Relaxed structures: amorphous Fe68P17Zr15

A learned potential made each cell by melting and quenching, and DFT then relaxed it at 0 K.

A cell of the glass, with its volume free (Fe66P16Zr15), relaxed in r2SCAN:
97
Lattice="10.9477 0 0 0 10.9477 0 0 0 10.9477" pbc="T T T"
Fe 2.378 0.46 0.079
P 5.808 8.387 0.102
Zr 8.362 1.496 0.429
Fe 9.414 4.343 0.561
P 0.038 0.749 0.721
Fe 3.338 9.298 0.794
Fe 4.989 1.404 0.903
Fe 4.952 6.115 0.93
Zr 6.081 3.767 1.175
Fe 0.976 4.57 1.199
Zr 10.207 7.203 1.21
Fe 2.748 2.632 1.324
Fe 9.641 9.976 1.382
Fe 5.566 10.178 1.451
Fe 7.496 8.143 1.922
Fe 7.739 5.664 2.065
P 7.646 10.544 2.131
P 3.588 4.618 2.15
Fe 10.844 2.561 2.258
Fe 5.164 7.888 2.319
P 8.461 3.26 2.376
Zr 2.37 6.892 2.443
Fe 3.784 0.378 2.593
Zr 0.982 10.128 2.676
Fe 6.303 1.598 3.046
Fe 10.301 4.985 3.021
P 3.482 9.171 3.227
Fe 4.174 2.76 3.339
P 2.032 1.564 3.37
Fe 1.649 3.796 3.448
Fe 5.383 5.546 3.356
P 8.928 6.775 3.645
Fe 8.994 9.182 3.573
Zr 9.032 1.072 3.846
Fe 10.887 7.719 3.962
Zr 6.104 9.912 4.198
Fe 6.866 7.154 4.325
Fe 3.416 4.986 4.638
Fe 4.406 7.498 4.575
Zr 7.766 4.332 4.655
Fe 1.142 5.888 4.752
Fe 0.437 1.389 4.938
Fe 1.921 8.516 4.884
Fe 2.685 10.778 4.861
Fe 4.71 1.051 5.131
Fe 10.761 3.676 5.147
Fe 10.732 9.855 5.235
Fe 5.269 3.472 5.35
Fe 6.871 1.669 5.623
Fe 9.828 5.936 5.688
Fe 8.803 8.187 5.765
Zr 2.56 2.557 5.949
Fe 5.606 5.813 6
Fe 8.208 10.529 5.968
Fe 9.014 2.469 6.174
Fe 2.77 6.723 6.275
Fe 3.932 9.165 6.272
Fe 6.156 8.227 6.403
Fe 0.46 7.75 6.641
P 10.135 0.612 6.735
Fe 1.326 10.835 6.849
Fe 1.15 4.856 6.937
Fe 5.915 10.641 6.882
P 3.668 0.29 7.139
Fe 3.845 4.633 7.059
Fe 6.783 3.77 7.317
Fe 9.392 4.215 7.624
Fe 4.871 2.267 7.674
Fe 0.288 2.494 7.673
Zr 7.777 6.472 7.741
P 7.664 9.321 7.81
P 10.504 6.183 7.912
P 4.165 7.252 7.873
Fe 10.061 9.533 7.893
Zr 8.001 1.192 8.274
Fe 2.355 1.214 8.71
Fe 2.404 3.65 8.658
Zr 2.261 9.206 8.744
Fe 2.167 6.238 8.792
Fe 5.889 8.244 8.815
Fe 10.875 0.52 9.234
Zr 5.125 5.042 9.208
Fe 10.919 7.773 9.354
P 9.793 2.892 9.546
Fe 7.786 4.107 9.618
Fe 0.378 4.772 9.622
Zr 5.072 10.83 9.616
P 6.146 2.425 9.791
Fe 9.263 6.042 9.866
Fe 3.825 2.557 10.143
Fe 3.907 7.435 10.232
Zr 8.322 9.138 10.284
Fe 1.044 2.581 10.496
Fe 2.923 4.867 10.837
Fe 7.124 6.402 10.812
Fe 0.418 9.594 10.754
P 1.707 7.594 10.923

A cell of the glass, with its volume free (Fe70P18Zr15), relaxed in r2SCAN:
103
Lattice="11.1413 0 0 0 11.1413 0 0 0 11.1413" pbc="T T T"
P 9.533 10.932 0.054
Fe 1.358 2.058 0.198
Zr 9.665 2.454 0.206
Fe 3.563 2.971 0.155
Fe 6.356 3.423 0.344
P 4.476 5.097 0.26
Fe 3.867 0.36 0.439
Zr 6.986 0.447 0.506
Fe 6.534 5.893 0.643
Fe 10.657 5.286 0.792
P 8.409 4.613 0.949
Fe 2.155 5.886 0.931
Fe 0.027 7.606 0.974
Fe 9.268 9.018 1.166
Zr 0.859 10.489 1.15
Fe 4.247 7.155 1.275
P 5.185 2.019 1.699
Zr 6.535 8.6 1.651
Fe 3.674 9.593 1.808
Fe 1.207 3.844 1.914
P 2.039 8.002 1.975
P 0.137 1.749 2.364
Fe 4.274 4.213 2.398
Fe 9.552 0.023 2.469
Fe 7.644 2.02 2.53
Zr 2.762 1.649 2.647
Fe 5.381 10.965 2.605
Fe 6.822 4.257 2.711
Zr 8.74 6.531 2.673
Fe 9.758 3.676 2.758
Fe 5.804 6.341 3.124
Fe 10.855 8.819 3.147
Zr 0.621 6.164 3.447
Fe 3.385 6.246 3.493
P 8.617 9.077 3.451
Fe 4.517 8.394 3.798
Fe 7.631 11.133 3.838
Fe 2 8.941 3.997
Fe 0.838 0.155 4.051
Fe 9.675 1.568 4.332
Fe 3.599 10.658 4.279
Zr 5.404 1.918 4.381
Fe 0.621 2.891 4.438
Fe 2.927 3.844 4.504
Fe 7.789 3.24 4.627
Fe 6.795 8.054 4.553
Fe 5.165 4.55 4.832
Fe 7.41 5.557 4.847
Fe 9.827 4.726 4.912
Fe 10.055 10.259 5.015
P 5.839 10.248 5.06
Fe 9.347 7.465 5.229
Fe 2.558 1.382 5.319
P 0.429 8.258 5.432
P 1.097 4.906 5.626
Fe 5.101 6.675 5.849
Fe 2.515 6.846 5.769
Fe 8.071 9.41 5.972
Fe 3.841 8.876 6.114
Fe 1.787 10.165 6.213
P 9.188 2.788 6.28
Fe 4.502 0.138 6.536
Zr 7.483 0.81 6.649
P 7.281 6.935 6.639
Fe 10.966 6.462 6.742
Fe 4.359 2.638 6.766
Fe 2.027 3.2 6.766
Zr 0.01 1.054 6.93
Zr 6.628 3.872 7.131
Fe 10.943 3.88 7.136
Fe 8.855 5.192 7.069
Fe 10.602 9.242 7.205
Fe 3.94 4.956 7.318
P 2.771 1.086 7.599
Fe 1.449 7.989 7.832
Zr 6.101 9.098 7.892
Fe 1.543 5.348 8.037
P 8.682 10.003 8.033
Fe 3.755 7.371 8.06
Fe 3.416 9.928 8.383
Fe 9.158 2.779 8.536
Zr 8.984 7.432 8.514
Fe 5.817 6.263 8.599
P 1.055 10.103 8.688
Fe 2.811 3.071 9.011
Zr 4.995 1.086 9.076
P 0.269 2.7 9.204
Fe 10.236 4.904 9.233
Fe 8.427 0.588 9.3
Fe 5.151 4.033 9.388
P 7.149 2.444 9.539
Fe 10.928 0.556 9.629
Fe 7.854 4.698 9.733
Fe 3.151 5.686 9.722
Fe 2.303 0.561 9.796
Fe 0.513 6.684 9.911
Fe 10.695 9.026 10.062
P 6.618 7.664 10.24
Fe 7.941 9.461 10.233
Fe 1.201 4.323 10.495
Zr 2.493 8.468 10.504
Fe 5.055 9.603 10.558
Fe 8.844 6.929 11.115

A cell of the glass, with its volume free (Fe66P16Zr15), relaxed in r2SCAN:
97
Lattice="10.9349 0 0 0 10.9349 0 0 0 10.9349" pbc="T T T"
Fe 0.736 9.274 0.061
Fe 7.613 3.461 0.354
Zr 10.337 4.542 0.364
Fe 3.323 9.53 0.431
Fe 10.359 0.267 0.49
Zr 5.01 2.124 0.536
Zr 6.057 9.881 0.8
Fe 7.856 5.824 1.059
Fe 3.988 7.338 1.078
Fe 2.338 3.257 1.211
P 0.432 7.29 1.337
P 0.538 1.97 1.503
Fe 9.241 2.273 1.507
Fe 1.922 5.661 1.715
Fe 4.107 4.76 1.761
P 8.448 10.641 1.812
P 6.22 4.096 1.926
Fe 8.022 8.14 1.875
Fe 1.421 10.81 2.035
Fe 10.224 9.09 2.144
Fe 5.93 6.779 2.177
Fe 2.171 8.55 2.272
Fe 3.833 0.28 2.392
Fe 9.775 6.251 2.51
Zr 6.978 1.68 2.837
Fe 8.391 4.207 2.831
Fe 4.75 8.882 2.822
Fe 10.915 3.958 2.98
Fe 4.181 2.724 3.315
Fe 1.91 1.851 3.423
Fe 3.587 6.635 3.433
Fe 7.732 6.536 3.742
Zr 10.041 0.787 3.751
Fe 2.416 4.36 3.776
Fe 5.534 4.82 3.881
P 0.603 9.617 3.942
Fe 7.466 9.597 3.859
Fe 5.434 10.878 4.123
Zr 0.884 6.984 4.163
Fe 9.436 8.273 4.371
Fe 8.681 3.086 4.923
Fe 9.66 5.451 4.905
Zr 3 9.388 4.871
P 3.658 0.959 4.993
P 0.425 2.911 4.972
Zr 5.623 7.499 5.147
P 7.662 0.76 5.289
Fe 7.213 4.939 5.532
Fe 4.092 4.981 5.649
Fe 1.281 0.732 5.722
Fe 2.702 2.78 5.8
P 2.966 6.893 5.771
Zr 5.623 2.63 5.871
Fe 7.987 7.168 6.163
Fe 0.349 9.531 6.187
Zr 1.141 4.929 6.618
P 10.278 7.231 6.624
Zr 8.766 9.73 6.737
Zr 5.541 10.484 6.728
Zr 10.031 1.992 7.03
P 7.627 3.492 7.347
Fe 9.135 5.15 7.326
Fe 1.487 7.774 7.28
Fe 3.963 8.243 7.388
Fe 2.811 10.898 7.414
P 3.631 3.857 7.534
Fe 7.453 1.221 7.846
Zr 5.923 5.607 7.932
Fe 6.31 8.183 7.87
Fe 1.792 2.33 8.078
Fe 0.584 0.013 8.315
Fe 4.264 1.705 8.319
Fe 2.969 6.121 8.315
Fe 8.546 7.452 8.489
P 10.735 3.918 8.636
Fe 10.692 8.699 8.809
Fe 10.826 6.238 8.856
P 9.338 0.28 9.07
Fe 2.281 9.105 9.08
Fe 7.28 9.878 9.069
Fe 6.277 3.092 9.223
Fe 4.454 10.007 9.217
Fe 8.793 2.818 9.392
P 5.939 0.721 9.452
Fe 8.169 5.301 9.6
Fe 3.889 3.678 9.731
Fe 1.698 4.467 9.736
Fe 4.483 7.659 9.689
Fe 0.026 2.045 9.96
Zr 2.335 0.849 10.356
Fe 1.679 7.115 10.396
Fe 6.934 7.5 10.378
P 3.451 5.66 10.642
Fe 8.869 9.404 10.714
Fe 7.798 1.014 10.784
Fe 5.751 5.2 10.776
Fe 9.616 7.206 10.821

A cell of the glass, with its volume free (Fe70P18Zr15), relaxed in r2SCAN:
103
Lattice="11.1562 0 0 0 11.1562 0 0 0 11.1562" pbc="T T T"
Zr 0.513 7.436 0.349
Fe 5.958 3.176 0.365
Fe 3.279 4.617 0.371
Fe 1.95 9.884 0.425
Fe 3.535 7.095 0.559
Fe 6.192 7.303 0.568
Fe 0.682 4.764 0.815
Fe 9.572 5.301 1.016
P 7.208 5.124 1.07
Fe 8.851 7.887 1.111
Fe 4.493 9.401 1.164
P 8.303 10.235 1.194
Fe 1.947 2.808 1.589
Fe 8.164 2.958 1.604
Zr 6.141 0.652 1.734
Fe 3.217 0.464 1.817
Fe 4.969 5.34 1.803
Fe 0.686 0.442 1.997
Fe 9.379 0.763 2.116
P 4.406 2.753 2.056
Fe 2.276 5.998 2.2
Fe 6.855 8.87 2.362
Fe 10.372 9.322 2.43
Fe 10.461 2.839 2.564
Fe 4.671 7.49 2.702
Fe 11.073 6.761 2.795
Zr 2.095 8.82 2.841
Fe 7.024 6.413 2.87
Fe 6.304 3.923 3.158
Fe 9.137 4.775 3.272
Fe 3.331 4.232 3.399
Fe 0.722 4.545 3.354
Fe 4.5 10.092 3.483
Fe 1.366 2.141 3.773
Fe 8.921 7.444 3.791
P 2.401 0.096 3.968
P 10.296 1.322 4.242
Zr 7.86 2.214 4.331
P 6.335 0.057 4.424
Fe 0.254 10.639 4.37
Zr 4.366 1.781 4.558
Fe 10.989 8.408 4.642
Fe 5.264 5.82 4.663
P 4.208 8.194 4.712
Fe 6.652 7.939 4.768
Zr 8.698 10.098 4.781
Zr 2.302 6.382 5.048
Fe 10.611 5.947 5.094
Fe 10.359 3.473 5.222
Fe 7.915 5.32 5.184
Fe 1.571 3.867 5.537
P 3.868 4.204 5.655
Fe 5.149 9.99 5.937
Zr 2.433 9.532 6.045
Fe 6.209 3.665 6.071
Zr 1.434 1.276 6.346
Fe 9.7 0.994 6.429
P 6.69 6.55 6.629
P 0.539 7.794 6.594
Fe 4.661 7.512 6.763
Fe 8.37 3.027 6.889
P 9.546 4.956 6.889
Fe 6.802 8.935 7.103
Fe 10.959 10.062 7.175
P 3.82 0.315 7.259
Zr 6.628 0.812 7.27
Fe 4.31 2.59 7.271
Zr 9.133 7.506 7.306
Fe 0.509 5.696 7.409
P 8.629 10.171 7.472
Fe 4.985 5.162 7.571
Fe 2.531 4.308 7.693
Fe 2.49 7.263 7.77
Zr 11.004 3.215 8.143
Fe 7.607 5.05 8.202
Fe 4.418 9.348 8.229
Fe 9.398 0.645 8.749
Fe 2.019 10.368 8.708
P 0.419 0.754 8.837
Fe 6.289 7.24 8.79
Fe 2.714 1.701 8.854
Fe 6.264 3.078 8.869
Fe 0.47 8.115 8.855
P 8.494 2.527 9.028
Fe 4.032 6.425 9.341
Fe 4.047 3.754 9.469
Fe 1.705 5.701 9.633
Fe 10.405 5.564 9.775
P 9.585 8.045 9.92
Fe 2.609 8.436 9.895
Zr 7.236 9.728 9.939
P 5.861 1.062 10.08
Fe 1.673 3.352 10.238
Fe 5.857 5.22 10.246
Fe 8.025 6.506 10.313
P 4.894 8.488 10.268
Fe 4.031 10.802 10.339
Fe 8.176 4.045 10.512
Zr 10.462 10.345 10.78
Fe 1.643 0.963 10.905
Fe 7.999 1.166 10.962
Fe 3.87 1.975 11.091
Zr 10.445 2.476 11.114
